Relaxed structures from a DFT study of these cases:
- bis(cyclopentadienyl)dihydridomolybdenum adsorbed on a full inhibitor layer of acetic acid (bound by AcOH + OH* → C2H3O2* + H2O; 5.4 per nm²) on amorphous Al2O3 with 7.2 OH per nm²
- the reaction [C2H3O2]* + MoCp2H2 → H* + [C2H3O2]MoH(C5H5)2* (MoCp2H2 = bis(cyclopentadienyl)dihydridomolybdenum) at a full inhibitor layer of acetic acid (bound by AcOH + OH* → C2H3O2* + H2O; 5.4 per nm²) on amorphous Al2O3 with 7.2 OH per nm²
- the reaction O-H* + MoCp2H2 → O-MoH2(C5H5)* + CpH (MoCp2H2 = bis(cyclopentadienyl)dihydridomolybdenum) at a full inhibitor layer of acetic acid (bound by AcOH + OH* → C2H3O2* + H2O; 5.4 per nm²) on amorphous Al2O3 with 7.2 OH per nm²
- bis(cyclopentadienyl)dihydridomolybdenum adsorbed on a full inhibitor layer of acetic acid (bound by AcOH + OH* → C2H3O2* + H2O; 5.4 per nm²), less one molecule per cell, on amorphous Al2O3 with 7.2 OH per nm²
- the reaction [C2H3O2]* + MoCp2H2 → H* + [C2H3O2]MoH(C5H5)2* (MoCp2H2 = bis(cyclopentadienyl)dihydridomolybdenum) at a full inhibitor layer of acetic acid (bound by AcOH + OH* → C2H3O2* + H2O; 5.4 per nm²), less one molecule per cell, on amorphous Al2O3 with 7.2 OH per nm²
- the reaction O-H* + MoCp2H2 → O-MoH2(C5H5)* + CpH (MoCp2H2 = bis(cyclopentadienyl)dihydridomolybdenum) at a full inhibitor layer of acetic acid (bound by AcOH + OH* → C2H3O2* + H2O; 5.4 per nm²), less one molecule per cell, on amorphous Al2O3 with 7.2 OH per nm²

They can include metastable forms and reference structures, such as a clean host or a free molecule. Learned potentials proposed many of the starting structures, and made any amorphous part.

A slab (Al36C20H36MoO66), relaxed in r2SCAN+rVV10 with the first 52 atoms held:
159
Lattice="10.3634 0 0 -0.0736 10.699 0 0 0 30" pbc="T T F"
H 0.559 4.656 6
H 9.607 0.713 6.199
H 5.632 10.403 6.731
O 0.467 5.129 6.829
O 9.748 10.666 6.761
H 9.216 6.821 7.071
O 5.081 10.394 7.52
H 5.85 3.325 7.611
H 1.074 0.032 7.696
O 8.667 6.339 7.703
O 9.895 2.857 7.856
O 7.309 9.059 7.923
O 7.394 1.112 8.008
O 5.21 2.731 8.013
O 2.407 3.369 8.13
Al 9.449 4.684 8.081
Al 1.776 5.05 8.104
O 2.843 6.349 8.106
Al 8.641 10.293 8.097
O 1.708 0.529 8.281
Al 1.059 2.227 8.485
Al 5.694 1.061 8.626
O 7.882 4.029 8.639
O 9.609 8.793 8.656
Al 8.473 2.212 8.85
Al 5.698 9.097 8.78
Al 8.071 7.672 8.858
O 3.776 9.044 9.201
Al 3.864 3.176 9.336
O 0.419 4.942 9.326
O 9.387 0.712 9.424
Al 3.141 7.388 9.432
O 4.031 1.361 9.509
O 6.329 7.542 9.528
Al 2.936 10.63 9.5
O 5.972 10.427 9.972
Al 6.879 4.149 10.114
O 0.801 2.328 10.245
O 5.134 4.168 10.174
Al 10.305 8.272 10.16
O 1.593 7.613 10.329
O 9.011 7.104 10.36
O 7.605 2.534 10.503
O 2.728 4.054 10.619
Al 0.226 0.58 10.739
O 4.096 6.629 10.674
Al 0.954 4.024 10.781
O 1.936 10.629 10.955
O 7.274 5.504 11.122
Al 5.875 6.843 11.183
O 9.971 9.604 11.252
Al 4.009 4.947 11.604
Al 5.886 10.167 11.629
Al 8.887 5.9 11.671
O 10.039 4.524 11.912
Al 8.054 1.882 12.093
Al 2.014 7.311 12.127
O 6.38 8.495 12.128
O 9.725 1.272 12.238
O 4.42 10.652 12.486
O 6.859 0.67 12.553
O 2.436 5.638 12.564
O 5.275 5.933 12.614
Al 2.586 10.43 12.717
O 4.516 3.605 12.768
O 0.367 7.517 12.826
Al 10.07 9.155 12.933
O 2.915 8.566 13.034
O 7.711 3.227 13.193
O 2.331 1.474 13.353
O 8.603 5.941 13.419
O 0.887 10.248 13.563
Al 0.426 1.258 13.729
Al 6.064 3.496 13.736
Al 3.559 2.587 13.836
Al 9.485 4.317 13.792
Al 6.938 8.557 13.848
O 8.72 8.602 13.949
Al 5.521 0.427 13.965
O 0.11 2.9 14.256
Al 2.127 5.361 14.294
Al 5.074 6.129 14.306
O 5.192 2.066 14.504
Al 9.702 6.973 14.458
O 0.429 5.51 14.607
O 5.549 7.781 14.651
Al 3.694 8.349 14.702
O 6.738 10.114 14.713
O 4.055 10.249 14.836
O 2.834 3.816 14.897
O 3.422 6.447 14.851
O 6.08 4.83 14.959
O 9.485 0.878 15.245
O 8.7 4.031 15.537
O 0.322 7.998 15.705
O 8.294 6.717 15.823
H 3.855 10.387 15.767
Al 8.065 10.595 15.753
Al 9.674 2.58 15.898
H 2.787 3.693 15.905
Al 7.487 5.146 16.023
H 3.09 8.555 16.139
H 8.189 7.509 16.381
O 7.102 0.962 16.804
O 0.839 2.66 16.831
C 0.753 7.775 16.88
O 8.283 9.228 16.913
H 10.205 5.833 17.075
H 1.585 5.862 17.256
H 3.455 6.754 17.389
O 8.665 2.369 17.517
O 2.662 3.704 17.484
C 0.667 6.408 17.481
O 1.259 8.718 17.547
O 6.705 5.085 17.611
C 7.588 1.757 17.68
C 1.518 3.279 17.73
H 5.137 8.756 17.717
H 3.26 0.995 17.926
H 0.665 0.341 18.039
C 8.424 9.361 18.222
C 3.715 7.179 18.346
C 4.592 8.264 18.509
H 5.873 2.523 18.636
H 0.586 6.488 18.563
H 8.895 7.317 18.658
C 2.74 0.578 18.774
C 7.22 5.064 18.819
H 7.202 7.723 18.787
O 8.686 10.421 18.765
C 1.36 0.304 18.86
C 6.773 1.966 18.911
H 0.115 4.234 19.005
C 8.209 8.095 18.987
C 0.893 3.471 19.078
O 8.416 5.038 19.052
H 6.469 0.993 19.291
Mo 2.503 9.018 19.282
H 0.379 2.564 19.39
H 5.256 4.652 19.618
C 3.164 6.83 19.603
H 7.338 2.511 19.661
H 1.643 3.761 19.81
H 2.471 6.027 19.784
C 6.192 5.118 19.92
C 4.62 8.577 19.909
H 1.242 8.201 20.015
C 3.296 0.295 20.067
H 5.976 6.169 20.129
H 8.338 8.261 20.054
C 0.976 10.53 20.153
H 4.313 0.488 20.36
H 5.267 9.302 20.373
H -0.009 10.246 20.481
C 3.725 7.696 20.597
H 6.589 4.668 20.827
C 2.18 10.514 20.922
H 3.577 7.623 21.662
H 2.266 10.263 21.967

A slab (Al36C10H24O66), relaxed in r2SCAN+rVV10 with the first 52 atoms held:
136
Lattice="10.3634 0 0 -0.0736 10.699 0 0 0 27.5" pbc="T T F"
H 0.559 4.656 6
H 9.607 0.713 6.199
H 5.632 10.403 6.731
O 0.467 5.129 6.829
O 9.748 10.666 6.761
H 9.216 6.821 7.071
O 5.081 10.394 7.52
H 5.85 3.325 7.611
H 1.074 0.032 7.696
O 8.667 6.339 7.703
O 9.895 2.857 7.856
O 7.309 9.059 7.923
O 7.394 1.112 8.008
O 5.21 2.731 8.013
O 2.407 3.369 8.13
Al 9.449 4.684 8.081
Al 1.776 5.05 8.104
O 2.843 6.349 8.106
Al 8.641 10.293 8.097
O 1.708 0.529 8.281
Al 1.059 2.227 8.485
Al 5.694 1.061 8.626
O 7.882 4.029 8.639
O 9.609 8.793 8.656
Al 8.473 2.212 8.85
Al 5.698 9.097 8.78
Al 8.071 7.672 8.858
O 3.776 9.044 9.201
Al 3.864 3.176 9.336
O 0.419 4.942 9.326
O 9.387 0.712 9.424
Al 3.141 7.388 9.432
O 4.031 1.361 9.509
O 6.329 7.542 9.528
Al 2.936 10.63 9.5
O 5.972 10.427 9.972
Al 6.879 4.149 10.114
O 0.801 2.328 10.245
O 5.134 4.168 10.174
Al 10.305 8.272 10.16
O 1.593 7.613 10.329
O 9.011 7.104 10.36
O 7.605 2.534 10.503
O 2.728 4.054 10.619
Al 0.226 0.58 10.739
O 4.096 6.629 10.674
Al 0.954 4.024 10.781
O 1.936 10.629 10.955
O 7.274 5.504 11.122
Al 5.875 6.843 11.183
O 9.971 9.604 11.252
Al 4.009 4.947 11.604
Al 5.88 10.164 11.637
Al 8.892 5.908 11.674
O 10.041 4.528 11.908
Al 8.046 1.872 12.093
Al 1.998 7.295 12.115
O 6.381 8.495 12.138
O 9.722 1.274 12.228
O 4.421 10.613 12.547
O 6.852 0.658 12.564
O 2.447 5.637 12.573
O 5.266 5.943 12.622
O 0.327 7.481 12.744
Al 2.569 10.434 12.702
O 4.532 3.597 12.773
Al 10.072 9.136 12.922
O 2.882 8.564 13.035
O 7.706 3.216 13.187
O 2.354 1.454 13.377
O 8.596 5.922 13.421
O 0.883 10.245 13.54
Al 0.416 1.255 13.723
Al 6.071 3.487 13.755
Al 9.496 4.305 13.777
Al 3.563 2.594 13.851
Al 6.939 8.567 13.863
O 8.723 8.588 13.938
Al 5.531 0.4 14.008
O 0.155 2.913 14.223
Al 2.137 5.359 14.305
Al 5.081 6.136 14.318
Al 9.7 6.958 14.43
O 5.189 2.045 14.523
O 0.441 5.521 14.613
O 5.526 7.802 14.655
Al 3.656 8.344 14.677
O 6.777 10.121 14.75
O 2.877 3.845 14.901
O 3.418 6.493 14.857
O 6.107 4.846 14.965
O 4.106 10.146 14.959
O 9.501 0.899 15.191
O 0.514 8.034 15.429
O 8.721 4.008 15.497
O 8.383 6.724 15.825
Al 8.141 10.576 15.77
Al 9.728 2.585 15.882
H 2.824 3.737 15.941
H 3.884 10.417 15.855
Al 7.553 5.155 16.004
O 2.534 8.556 16.141
C 1.386 8.038 16.33
H 8.312 7.489 16.429
O 0.907 2.629 16.774
O 7.24 0.886 16.935
O 8.437 9.201 16.899
O 2.692 3.745 17.406
O 8.735 2.426 17.506
O 6.815 5.092 17.618
C 7.706 1.763 17.74
C 1.585 3.239 17.675
H 0.17 6.885 17.675
C 1.115 7.424 17.664
H 1.933 6.742 17.904
C 8.881 9.516 18.116
O 9.588 10.485 18.317
H 1.115 8.21 18.423
H 6.007 2.505 18.736
C 7.516 5.278 18.711
O 8.733 5.4 18.717
C 6.937 1.994 18.998
H 0.153 3.985 19.035
C 1.015 3.313 19.056
H 8.761 7.591 19.051
H 7.307 8.567 19.176
C 8.398 8.608 19.206
H 0.642 2.33 19.347
H 6.673 1.038 19.447
H 7.509 2.603 19.692
H 1.756 3.683 19.76
H 5.818 4.733 19.919
C 6.69 5.382 19.964
H 6.322 6.408 20.04
H 8.735 8.973 20.172
H 7.298 5.17 20.839
